Relaxed structures from a DFT study of an N dangling bond (backed by two Ga and one Al) near the interface of Al2O3 on Al0.25Ga0.75N(0001)

They can include metastable forms and reference structures, such as a clean host or a free molecule. Learned potentials proposed many of the starting structures, and made any amorphous part.

A reaction's end (Al71Ga56H5N75O79, charge +1), relaxed in r2SCAN:
286
Lattice="11.4785 0 0 -0.4415 11.47 0 -0.3357 -0.4538 23.5157" pbc="T T T"
N 3.471 0.888 0.013
N 5.551 3.179 0.037
N 10.936 4.789 0.118
N 7.814 5.489 0.06
N 0.774 10.095 0.079
N 0.336 1.678 0.208
N 8.71 2.399 0.16
N 2.503 3.984 0.19
N 6.894 8.593 0.184
N 6.515 0.164 0.318
N 4.702 6.293 0.262
N 1.711 7.086 0.317
N 10.01 7.845 0.345
N 3.928 9.33 0.276
N 9.083 10.918 0.321
Al 5.155 1.456 0.733
Ga 7.33 3.713 0.693
Ga 2.157 2.157 0.762
Ga 10.459 3.003 0.764
Ga 4.309 4.458 0.808
Ga 1.192 5.259 0.842
Ga 9.547 5.993 0.813
Ga 6.533 6.767 0.808
Ga 2.542 10.626 0.775
Ga 10.922 11.338 0.815
Al 8.263 0.719 0.885
Al 3.464 7.578 0.883
Ga 0.325 8.355 0.874
Ga 8.638 9.096 0.91
Al 5.647 9.838 0.874
N 5.153 1.391 2.676
N 2.134 2.16 2.723
N 10.5 2.967 2.713
N 7.379 3.723 2.689
N 2.533 10.667 2.732
N 8.223 0.681 2.761
N 4.3 4.486 2.753
N 1.219 5.302 2.784
N 9.594 6.008 2.766
N 6.51 6.797 2.754
N 3.379 7.558 2.76
N 0.373 8.305 2.809
N 8.704 9.089 2.823
N 5.644 9.889 2.756
N 10.926 11.368 2.755
Al 6.487 0.181 3.345
Ga 5.626 3.187 3.334
Al 3.429 0.927 3.351
Ga 0.344 1.692 3.367
Ga 8.718 2.472 3.357
Ga 2.529 3.971 3.36
Ga 10.929 4.743 3.395
Ga 7.817 5.496 3.368
Ga 4.738 6.282 3.371
Al 1.663 7.045 3.396
Ga 10.048 7.803 3.39
Ga 6.936 8.579 3.419
Ga 3.853 9.364 3.361
Ga 0.787 10.114 3.406
Ga 9.144 10.889 3.4
N 6.513 0.173 5.242
N 3.397 0.891 5.263
N 0.303 1.716 5.322
N 8.774 2.472 5.314
N 5.639 3.21 5.289
N 2.533 3.972 5.31
N 7.802 5.538 5.318
N 4.786 6.31 5.326
N 1.654 7.031 5.29
N 10.024 7.833 5.341
N 3.83 9.381 5.309
N 9.163 10.833 5.349
N 10.916 4.701 5.351
N 6.981 8.556 5.365
N 0.815 10.121 5.35
Ga 8.278 0.676 5.923
Ga 5.171 1.423 5.902
Ga 2.089 2.186 5.949
Ga 7.411 3.728 5.922
Ga 4.311 4.501 5.896
Ga 9.595 6.022 5.926
Al 6.524 6.8 5.917
Ga 3.418 7.575 5.927
Ga 0.336 8.321 5.947
Al 8.726 9.081 5.936
Ga 5.625 9.862 5.916
Al 2.542 10.625 5.926
Ga 11.379 -0.088 5.964
Al 10.494 2.952 5.951
Ga 1.212 5.25 5.959
N 5.165 1.438 7.85
N 4.268 4.488 7.84
N 6.537 6.8 7.804
N 8.752 9.094 7.831
N 2.566 10.598 7.822
N -0.059 -0.056 7.922
N 8.288 0.699 7.879
N 2.059 2.224 7.93
N 10.495 2.896 7.86
N 7.445 3.696 7.876
N 1.247 5.217 7.938
N 9.615 6.009 7.867
N 3.427 7.614 7.883
N 0.348 8.307 7.899
N 5.585 9.865 7.861
Ga 5.635 3.23 8.428
Ga 4.763 6.292 8.411
Ga 6.962 8.611 8.442
Ga 6.51 0.181 8.486
Ga 3.401 0.912 8.491
Al 0.329 1.684 8.535
Al 8.749 2.437 8.463
Al 2.571 3.967 8.48
Ga 10.899 4.712 8.5
Ga 7.843 5.52 8.476
Ga 1.674 7.039 8.519
Ga 10.053 7.788 8.508
Al 3.857 9.374 8.466
Ga 0.809 10.092 8.531
Ga 9.193 10.88 8.498
N 4.78 6.271 10.332
N 6.477 0.188 10.44
N 8.779 2.447 10.35
N 5.622 3.262 10.364
N 2.654 3.978 10.406
N 7.824 5.533 10.432
N 6.943 8.689 10.38
N 3.863 9.415 10.362
N 9.221 10.881 10.446
N 3.388 0.877 10.459
N 0.314 1.682 10.49
N 10.861 4.682 10.467
N 1.693 7.004 10.516
N 10.061 7.756 10.456
N 0.86 10.047 10.498
Ga 7.422 3.707 10.908
Ga 1.212 5.167 10.904
Ga 3.507 7.599 10.945
Ga 5.154 1.493 10.981
Ga 2.108 2.205 11.016
Al 10.455 2.917 11.038
Al 4.401 4.549 10.962
Ga 6.515 6.861 10.965
Ga 8.751 9.107 10.998
Al 5.605 9.904 10.981
Ga 8.281 0.668 11.075
Ga 0.339 8.267 11.125
Al 2.565 10.597 11.102
Ga -0.054 -0.181 11.168
Ga 9.552 6.007 11.179
H 8.274 0.645 12.609
O 4.777 4.742 12.725
O 0.963 4.895 12.744
O 6.651 7.327 12.741
O 3.966 7.523 12.731
O 5.377 9.925 12.729
O 4.826 1.972 12.8
O 7.389 3.395 12.754
O 9.078 8.991 12.827
O 10.425 2.913 12.875
O 2.616 10.802 12.9
O 1.951 2.341 12.968
O 9.105 6.136 13.05
O 0.229 7.919 13.024
O -0.23 10.765 12.984
Al 0.578 3.35 13.619
Al 5.748 3.361 13.595
Al 8.195 7.666 13.573
Al 4.077 6.065 13.706
Al 0.809 6.382 13.687
Al 5.376 8.32 13.687
Al 8.795 2.907 13.786
Al 4.197 10.736 13.826
Al 3.425 2.072 13.928
Al 10.583 9.252 13.927
Al 1.158 11.187 14.173
O 2.432 6.195 14.438
O 8.712 1.326 14.633
O 5.558 0.423 14.818
O 4.244 3.415 14.782
Al 9.42 5.792 14.849
O 6.96 8.577 14.768
O -0.242 5.745 14.895
O 5.122 6.77 14.901
O 4.26 9.307 14.863
O 3.115 0.662 14.999
O 0.455 0.87 15.025
O 9.505 7.679 15.037
O 6.769 2.955 15.093
O 9.138 4.037 15.067
O 0.733 9.703 15.127
O 9.491 10.235 15.119
Al 10.183 0.485 15.248
Al 7.067 1.102 15.443
O 0.785 3.403 15.37
O 7.587 5.892 15.641
Al 8.014 9.571 15.832
Al 6.498 7.257 16.032
Al 7.564 4.168 16.218
Al 2.473 6.37 16.155
Al 4.513 0.749 16.362
Al -0.039 4.774 16.405
O 7.279 11.04 16.404
Al 4.515 3.778 16.489
Al 4.007 9.035 16.549
Al 0.554 1.959 16.557
O 2.459 8.083 16.648
O 10.33 1.287 16.787
Al 0.977 9.171 16.773
O 3.509 5.167 16.916
O 9.883 5.769 16.947
O 6.148 1.35 17.038
Al 9.57 7.52 16.954
O 7.94 8.247 17.039
O 3.822 2.28 17.13
O 1.205 5.753 17.211
O 5.256 7.927 17.224
O 6.001 4.368 17.265
O 10.833 8.72 17.329
O 3.929 10.659 17.298
O -0.197 3.409 17.57
O 8.553 3.742 17.682
Al 7.162 0.3 17.94
O 1.508 1.355 18.005
Al 9.632 2.391 17.965
O 1.562 9.819 18.362
Al 2.595 5.319 18.503
O 8.487 1.128 18.65
Al 9.06 5.262 18.617
Al 3.301 2.278 18.829
Al 4.975 7.523 18.944
O 9.666 7.177 18.966
Al 10.254 9.205 19.006
Al 1.506 -0.061 19.103
O 2.127 3.702 19.112
Al 5.794 4.553 19.072
O 5.891 10.69 19.071
O 4.417 5.862 19.198
O 8.66 10.026 19.211
Al 4.073 10.575 19.22
O -0.647 10.924 19.166
Al 0.285 3.374 19.341
O 3.696 8.729 19.254
O 3.389 0.545 19.482
O 10.565 2.066 19.501
O 10.636 4.866 19.534
O 1.672 6.549 19.543
Al 9.832 0.394 19.57
O 4.818 3.119 19.558
O 7.464 5.122 19.59
Al 1.921 8.401 19.575
Al 7.083 9.543 19.674
Al -0.242 6.608 19.776
O 6.421 7.961 19.791
O 0.113 8.448 19.976
H 2.334 5.744 20.824
O 1.555 -0.334 21.02
O 6.704 1.999 21.25
O 0.549 3.54 21.207
O 3.962 10.535 21.192
O 9.273 0.524 21.293
O 3.345 2.245 21.425
Al 5.209 2.838 21.422
O 5.701 4.702 21.403
O 2.024 8.61 21.385
Al 3.154 0.387 21.548
O 8.91 3.772 21.469
Al 7.543 5.041 21.516
O 2.844 5.187 21.476
O 10.792 6.297 21.512
O 7.204 9.649 21.456
O 7.982 6.836 21.609
O 4.773 7.557 21.599
O 9.99 9.196 21.621
Al 10.566 4.463 21.721
Al 0.441 9.537 21.66
Al 8.325 2.037 21.783
Al 6.588 7.984 21.753
Al 2.179 3.53 21.859
Al 4.443 5.843 21.936
Al 3.647 8.941 21.936
Al 9.582 7.466 22.04
Al 8.7 10.387 22.016
H 0 1.196 22.702
H 6.208 -0.308 22.808
H 1.334 6.657 22.815

A reaction's end (Al71Ga56H5N75O79, charge +1), relaxed in r2SCAN:
286
Lattice="11.4785 0 0 -0.4415 11.47 0 -0.3357 -0.4538 23.5157" pbc="T T T"
N 3.473 0.888 0.013
N 5.553 3.179 0.037
N 10.938 4.789 0.117
N 7.816 5.489 0.059
N 0.777 10.094 0.079
N 0.339 1.678 0.207
N 8.712 2.399 0.16
N 2.505 3.984 0.189
N 6.896 8.593 0.184
N 6.518 0.164 0.318
N 4.704 6.293 0.261
N 1.713 7.086 0.316
N 10.012 7.845 0.344
N 3.93 9.33 0.276
N 9.085 10.918 0.32
Al 5.157 1.456 0.733
Ga 7.332 3.713 0.693
Ga 2.159 2.157 0.761
Ga 10.462 3.003 0.764
Ga 4.311 4.458 0.807
Ga 1.194 5.259 0.842
Ga 9.55 5.993 0.813
Ga 6.535 6.766 0.807
Ga 2.544 10.626 0.774
Ga 10.924 11.338 0.815
Al 8.265 0.719 0.884
Al 3.466 7.578 0.882
Ga 0.327 8.356 0.873
Ga 8.64 9.096 0.91
Al 5.65 9.838 0.874
N 5.155 1.391 2.675
N 2.137 2.16 2.722
N 10.503 2.967 2.713
N 7.382 3.723 2.688
N 2.535 10.667 2.731
N 8.225 0.681 2.761
N 4.302 4.486 2.752
N 1.222 5.302 2.783
N 9.596 6.008 2.765
N 6.513 6.797 2.753
N 3.381 7.558 2.759
N 0.375 8.305 2.808
N 8.707 9.089 2.822
N 5.647 9.889 2.756
N 10.929 11.368 2.755
Al 6.49 0.181 3.344
Al 3.431 0.927 3.35
Ga 5.628 3.188 3.333
Ga 0.347 1.692 3.366
Ga 8.72 2.472 3.356
Ga 2.531 3.971 3.36
Ga 10.932 4.743 3.394
Ga 7.819 5.496 3.368
Ga 4.741 6.283 3.37
Al 1.665 7.045 3.395
Ga 10.05 7.803 3.389
Ga 6.938 8.579 3.419
Ga 3.855 9.364 3.361
Ga 0.79 10.114 3.405
Ga 9.146 10.889 3.399
N 6.515 0.173 5.242
N 3.399 0.891 5.262
N 0.305 1.716 5.321
N 8.777 2.472 5.313
N 5.641 3.21 5.288
N 2.535 3.972 5.309
N 7.805 5.538 5.318
N 4.789 6.31 5.325
N 1.656 7.031 5.29
N 10.027 7.833 5.34
N 3.832 9.381 5.308
N 0.817 10.121 5.35
N 9.165 10.833 5.349
N 10.919 4.701 5.351
N 6.983 8.556 5.365
Ga 8.28 0.676 5.922
Ga 5.173 1.423 5.901
Ga 2.092 2.186 5.948
Al 10.496 2.952 5.95
Ga 7.414 3.728 5.921
Ga 4.314 4.501 5.896
Ga 9.598 6.022 5.925
Al 6.527 6.8 5.916
Ga 3.421 7.576 5.926
Ga 0.339 8.321 5.946
Al 8.728 9.082 5.935
Ga 5.628 9.862 5.915
Al 2.544 10.626 5.925
Ga 11.381 -0.088 5.963
Ga 1.214 5.25 5.958
N 5.168 1.438 7.849
N 4.271 4.488 7.839
N 6.539 6.8 7.803
N 8.754 9.094 7.831
N 2.568 10.598 7.822
N -0.056 -0.056 7.921
N 8.29 0.699 7.878
N 2.061 2.224 7.929
N 10.498 2.896 7.86
N 7.448 3.696 7.875
N 1.249 5.217 7.937
N 9.618 6.009 7.866
N 3.43 7.614 7.883
N 0.35 8.307 7.899
N 5.588 9.865 7.86
Ga 5.638 3.23 8.427
Ga 4.765 6.293 8.411
Ga 6.965 8.611 8.441
Ga 6.512 0.181 8.485
Ga 3.403 0.912 8.49
Al 0.332 1.684 8.534
Al 8.751 2.437 8.463
Al 2.573 3.967 8.48
Ga 10.901 4.712 8.499
Ga 7.846 5.52 8.475
Ga 1.677 7.039 8.519
Ga 10.055 7.788 8.507
Al 3.86 9.374 8.465
Ga 0.811 10.092 8.53
Ga 9.196 10.88 8.498
N 8.782 2.446 10.349
N 4.783 6.271 10.331
N 6.48 0.188 10.439
N 5.624 3.263 10.363
N 2.657 3.978 10.405
N 7.827 5.533 10.432
N 6.945 8.689 10.379
N 3.865 9.415 10.361
N 9.224 10.881 10.445
N 3.39 0.878 10.458
N 0.316 1.682 10.489
N 10.864 4.683 10.466
N 1.695 7.004 10.515
N 10.064 7.756 10.455
N 0.862 10.048 10.497
Ga 7.425 3.707 10.907
Ga 1.214 5.167 10.904
Ga 3.509 7.599 10.944
Ga 5.156 1.493 10.981
Ga 2.111 2.205 11.016
Al 10.457 2.917 11.038
Al 4.404 4.549 10.961
Ga 6.518 6.861 10.964
Ga 8.754 9.107 10.998
Al 5.608 9.904 10.98
Ga 8.284 0.668 11.075
Ga 0.341 8.267 11.125
Al 2.567 10.597 11.101
Ga -0.052 -0.18 11.167
Ga 9.554 6.007 11.179
H 8.275 0.645 12.609
O 4.779 4.743 12.724
O 0.965 4.896 12.744
O 6.654 7.327 12.74
O 3.968 7.522 12.731
O 5.38 9.925 12.728
O 4.828 1.973 12.8
O 7.391 3.395 12.754
O 9.081 8.991 12.827
O 10.427 2.913 12.874
O 2.62 10.803 12.9
O 1.953 2.342 12.967
O 9.108 6.136 13.049
O 0.231 7.919 13.023
O -0.227 10.765 12.983
Al 0.58 3.35 13.619
Al 5.75 3.362 13.594
Al 8.198 7.666 13.572
Al 4.079 6.065 13.705
Al 0.811 6.382 13.686
Al 5.379 8.319 13.687
Al 8.797 2.907 13.786
Al 4.2 10.735 13.824
Al 3.427 2.073 13.928
Al 10.586 9.253 13.927
Al 1.16 11.189 14.173
O 2.434 6.195 14.438
O 8.713 1.327 14.632
O 5.558 0.423 14.817
O 4.246 3.416 14.781
Al 9.422 5.792 14.849
O 6.963 8.577 14.768
O -0.24 5.745 14.895
O 5.125 6.769 14.9
O 4.263 9.307 14.862
O 3.115 0.664 15
O 0.456 0.871 15.024
O 9.507 7.679 15.036
O 6.77 2.955 15.093
O 9.14 4.036 15.066
O 0.736 9.704 15.126
O 9.494 10.235 15.118
Al 10.184 0.485 15.248
Al 7.068 1.102 15.442
O 0.788 3.404 15.369
O 7.589 5.892 15.641
Al 8.016 9.571 15.831
Al 6.5 7.256 16.031
Al 7.566 4.168 16.218
Al 2.474 6.37 16.155
Al 4.514 0.75 16.361
Al -0.037 4.774 16.405
O 7.281 11.04 16.403
Al 4.517 3.779 16.488
Al 4.009 9.035 16.548
Al 0.556 1.959 16.557
O 2.461 8.084 16.647
O 10.332 1.287 16.787
Al 0.979 9.172 16.772
O 3.511 5.168 16.915
O 9.885 5.768 16.947
O 6.149 1.35 17.037
Al 9.572 7.52 16.953
O 7.942 8.247 17.039
O 3.824 2.281 17.129
O 1.207 5.753 17.211
O 5.258 7.927 17.223
O 6.003 4.368 17.264
O 10.835 8.72 17.329
O 3.931 10.659 17.297
O -0.195 3.409 17.57
O 8.555 3.742 17.681
Al 7.164 0.3 17.939
O 1.51 1.355 18.004
Al 9.634 2.391 17.964
O 1.564 9.819 18.362
Al 2.597 5.319 18.502
O 8.489 1.128 18.649
Al 9.062 5.262 18.617
Al 3.304 2.278 18.829
Al 4.977 7.523 18.944
O 9.669 7.177 18.965
Al 10.256 9.204 19.005
Al 1.508 -0.061 19.103
O 2.129 3.702 19.112
Al 5.796 4.553 19.071
O 5.893 10.69 19.07
O 4.419 5.863 19.198
O 8.662 10.026 19.21
Al 4.075 10.575 19.22
O -0.645 10.923 19.165
Al 0.287 3.373 19.34
O 3.698 8.729 19.254
O 3.391 0.545 19.482
O 10.567 2.066 19.5
O 10.638 4.866 19.534
O 1.674 6.549 19.543
Al 9.834 0.393 19.57
O 4.82 3.119 19.557
O 7.466 5.122 19.59
Al 1.923 8.401 19.575
Al 7.085 9.543 19.674
Al -0.24 6.608 19.776
O 6.423 7.961 19.791
O 0.115 8.447 19.976
H 2.336 5.744 20.822
O 1.558 -0.334 21.02
O 6.706 1.999 21.249
O 0.551 3.539 21.206
O 3.964 10.535 21.191
O 9.275 0.524 21.293
O 3.348 2.245 21.424
Al 5.212 2.838 21.422
O 5.703 4.703 21.402
O 2.026 8.61 21.384
Al 3.156 0.387 21.548
O 8.912 3.772 21.469
Al 7.545 5.041 21.515
O 2.846 5.186 21.474
O 10.794 6.297 21.511
O 7.206 9.649 21.456
O 7.984 6.836 21.608
O 4.775 7.557 21.598
O 9.992 9.196 21.62
Al 10.569 4.463 21.72
Al 0.443 9.537 21.659
Al 8.327 2.037 21.782
Al 6.59 7.984 21.753
Al 2.181 3.53 21.859
Al 4.445 5.844 21.934
Al 3.649 8.941 21.936
Al 9.584 7.466 22.039
Al 8.702 10.387 22.015
H 0.002 1.197 22.701
H 6.21 -0.308 22.807
H 1.336 6.657 22.814

A reaction's end (Al71Ga56H5N75O79, charge +1), relaxed in HSE06:
286
Lattice="11.4785 0 0 -0.4415 11.47 0 -0.3357 -0.4538 23.5157" pbc="T T T"
N 3.494 0.876 0.009
N 5.577 3.171 0.038
N 0.802 10.07 0.023
N 2.529 3.993 0.121
N 10.954 4.79 0.118
N 7.844 5.487 0.067
N 0.359 1.675 0.198
N 8.724 2.392 0.152
N 4.716 6.281 0.203
N 6.926 8.585 0.177
N 6.538 0.154 0.319
N 1.73 7.059 0.295
N 10.042 7.837 0.314
N 3.956 9.318 0.256
N 9.115 10.911 0.318
Al 5.177 1.451 0.733
Ga 2.185 2.172 0.727
Ga 7.349 3.711 0.693
Ga 10.474 2.998 0.757
Ga 4.321 4.454 0.773
Ga 1.218 5.223 0.841
Ga 9.57 5.992 0.814
Ga 6.543 6.757 0.785
Ga 2.564 10.618 0.752
Ga 10.953 11.334 0.803
Al 8.286 0.713 0.885
Al 3.492 7.554 0.854
Ga 0.347 8.342 0.857
Ga 8.669 9.084 0.898
Al 5.68 9.828 0.879
N 5.168 1.386 2.671
N 2.152 2.161 2.697
N 10.512 2.963 2.705
N 7.394 3.719 2.686
N 4.312 4.483 2.727
N 6.519 6.793 2.735
N 3.392 7.551 2.731
N 2.546 10.659 2.707
N 10.948 11.361 2.74
N 8.241 0.674 2.759
N 1.235 5.289 2.776
N 9.609 6.007 2.763
N 0.391 8.301 2.789
N 8.723 9.082 2.811
N 5.659 9.883 2.753
Al 6.501 0.177 3.342
Al 3.44 0.922 3.336
Ga 5.636 3.187 3.324
Ga 3.863 9.358 3.349
Ga 0.363 1.69 3.354
Ga 8.731 2.469 3.356
Ga 2.55 3.964 3.356
Ga 10.941 4.737 3.391
Ga 7.828 5.496 3.361
Ga 4.75 6.275 3.357
Al 1.678 7.036 3.381
Ga 10.065 7.799 3.387
Ga 6.953 8.57 3.411
Ga 0.806 10.109 3.399
Ga 9.162 10.882 3.393
N 6.519 0.174 5.239
N 3.402 0.89 5.251
N 0.31 1.716 5.309
N 8.78 2.471 5.311
N 5.642 3.209 5.279
N 2.543 3.969 5.302
N 10.923 4.701 5.344
N 7.808 5.539 5.311
N 4.791 6.309 5.31
N 1.662 7.03 5.275
N 10.033 7.833 5.333
N 3.836 9.381 5.295
N 0.823 10.122 5.339
N 9.171 10.834 5.342
N 6.987 8.557 5.356
Ga 8.283 0.676 5.923
Ga 5.174 1.424 5.9
Ga 2.095 2.185 5.947
Al 10.501 2.952 5.948
Ga 7.413 3.728 5.919
Ga 4.318 4.501 5.895
Ga 9.601 6.021 5.924
Al 6.527 6.801 5.911
Ga 3.426 7.576 5.918
Ga 0.346 8.322 5.939
Al 8.733 9.081 5.931
Ga 5.629 9.864 5.912
Al 2.549 10.626 5.923
Ga 11.387 -0.086 5.961
Ga 1.22 5.247 5.952
N 4.268 4.493 7.835
N 6.53 6.804 7.798
N 8.75 9.098 7.825
N 2.566 10.604 7.822
N -0.058 -0.052 7.917
N 8.283 0.704 7.88
N 5.16 1.444 7.85
N 2.058 2.226 7.923
N 10.497 2.903 7.858
N 7.436 3.699 7.87
N 1.249 5.223 7.927
N 9.616 6.01 7.864
N 3.429 7.619 7.869
N 0.348 8.312 7.886
N 5.582 9.874 7.858
Ga 5.626 3.234 8.44
Ga 4.756 6.297 8.415
Ga 6.958 8.617 8.435
Ga 6.5 0.189 8.498
Ga 3.397 0.919 8.504
Al 0.329 1.689 8.538
Al 8.747 2.447 8.459
Al 2.57 3.97 8.481
Ga 10.905 4.717 8.504
Ga 7.839 5.522 8.466
Ga 1.676 7.048 8.509
Ga 10.055 7.793 8.501
Al 3.855 9.375 8.467
Ga 0.809 10.093 8.53
Ga 9.192 10.886 8.494
N 8.774 2.47 10.344
N 4.765 6.279 10.336
N 5.604 3.273 10.378
N 2.647 3.983 10.397
N 7.808 5.54 10.416
N 10.058 7.764 10.448
N 6.935 8.699 10.37
N 3.851 9.411 10.364
N 9.212 10.888 10.44
N 6.461 0.203 10.46
N 3.372 0.891 10.474
N 0.304 1.687 10.492
N 10.87 4.701 10.477
N 1.688 7.023 10.486
N 0.849 10.046 10.496
Ga 7.406 3.719 10.914
Ga 1.225 5.196 10.903
Ga 5.129 1.513 11.02
Ga 2.089 2.225 11.048
Al 10.454 2.934 11.038
Al 4.382 4.563 10.987
Ga 6.5 6.869 10.955
Ga 3.49 7.596 10.969
Ga 8.744 9.112 10.987
Al 5.59 9.907 10.986
Ga 8.279 0.688 11.056
Ga 0.336 8.258 11.134
Al 2.553 10.602 11.101
Ga -0.062 -0.178 11.165
Ga 9.533 6.018 11.165
H 8.31 0.711 12.597
O 1.118 4.975 12.743
O 6.59 7.355 12.722
O 5.318 9.904 12.728
O 4.761 2.023 12.844
O 7.349 3.39 12.754
O 4.726 4.762 12.757
O 3.86 7.475 12.776
O 9.062 8.976 12.814
O 10.413 2.976 12.871
O 2.586 10.802 12.898
O 1.898 2.406 12.987
O 8.999 6.136 13.004
O 0.224 7.885 13.04
O -0.248 10.749 12.977
Al 8.145 7.67 13.546
Al 5.704 3.394 13.62
Al 0.54 3.5 13.645
Al 5.306 8.292 13.687
Al 8.767 2.873 13.758
Al 3.979 6.039 13.803
Al 0.819 6.38 13.782
Al 4.157 10.737 13.832
Al 10.571 9.219 13.913
Al 3.356 2.151 13.974
Al 1.143 11.173 14.16
O 8.707 1.301 14.627
O -0.383 5.471 14.674
O 2.39 6.181 14.667
O 5.556 0.395 14.812
O 4.161 3.521 14.849
Al 9.315 5.741 14.781
O 6.953 8.571 14.754
O 5.096 6.781 14.913
O 4.212 9.301 14.862
O 3.117 0.683 14.989
O 9.547 7.628 15.004
O 0.452 0.818 15.055
O 6.709 2.92 15.08
O 9.048 3.985 15.061
O 0.751 9.662 15.088
O 9.487 10.205 15.105
Al 10.177 0.455 15.251
Al 7.056 1.089 15.425
O 0.803 3.373 15.392
O 7.52 5.859 15.543
Al 8.014 9.547 15.823
Al 6.502 7.246 15.998
Al 7.51 4.144 16.183
Al 4.526 0.753 16.344
Al -0.15 4.754 16.341
Al 2.334 6.322 16.437
O 7.286 11.019 16.393
Al 4.014 9.021 16.548
Al 0.546 1.942 16.551
Al 4.368 3.851 16.587
Al 0.964 9.143 16.725
O 10.326 1.264 16.788
O 2.481 8.088 16.785
O 9.723 5.728 16.898
Al 9.618 7.503 16.913
O 6.159 1.334 17.028
O 0.754 6.079 16.991
O 7.969 8.201 16.997
O 3.822 2.259 17.137
O 5.94 4.409 17.239
O 5.293 7.942 17.216
O 3.29 5.111 17.296
O 10.814 8.783 17.305
O 3.958 10.657 17.29
O -0.225 3.41 17.557
O 8.493 3.685 17.666
Al 7.176 0.285 17.915
O 1.504 1.344 18.006
Al 9.617 2.369 17.95
O 1.564 9.852 18.293
O 8.492 1.101 18.65
Al 9.067 5.208 18.565
Al 3.263 2.239 18.811
O 9.765 7.222 18.935
Al 5.073 7.58 18.934
Al 10.269 9.172 19.003
Al 1.518 -0.074 19.088
Al 5.892 4.539 19.054
O 5.906 10.707 19.078
O 2.103 3.599 19.22
Al 2.944 5.21 19.233
O 3.74 8.746 19.245
O 8.685 10.03 19.214
Al 4.095 10.587 19.183
O -0.623 10.901 19.241
Al 0.271 3.364 19.332
O 4.655 5.922 19.312
Al 1.962 8.386 19.325
O 1.715 6.584 19.394
O 3.398 0.526 19.472
O 10.559 2.055 19.485
O 4.773 3.202 19.537
O 10.632 4.859 19.505
Al 9.843 0.381 19.564
O 7.531 5.113 19.579
Al -0.168 6.573 19.677
Al 7.11 9.6 19.707
O 6.495 8.009 19.799
O 0.212 8.474 19.985
O 1.198 11.045 21.009
O 6.714 1.998 21.219
O 0.546 3.532 21.214
O 3.031 5.061 21.187
O 3.967 10.505 21.181
O 9.284 0.522 21.291
O 3.397 2.199 21.428
Al 5.225 2.845 21.428
O 5.796 4.664 21.421
O 2.133 8.451 21.359
O 8.941 3.763 21.478
Al 7.591 5.026 21.525
O 10.872 6.304 21.462
H 1.935 7.518 21.507
O 7.216 9.667 21.484
Al 3.193 0.373 21.554
O 8.03 6.822 21.596
O 4.845 7.539 21.593
O 9.992 9.186 21.584
Al 0.372 9.557 21.6
Al 10.597 4.462 21.721
Al 6.648 7.974 21.748
Al 8.33 2.033 21.774
Al 2.237 3.557 21.753
Al 4.484 5.791 21.857
Al 3.785 8.93 21.938
Al 9.632 7.439 22.006
Al 8.718 10.393 22.018
H 0.008 1.213 22.695
H 6.24 -0.315 22.812
H 1.258 6.499 22.81
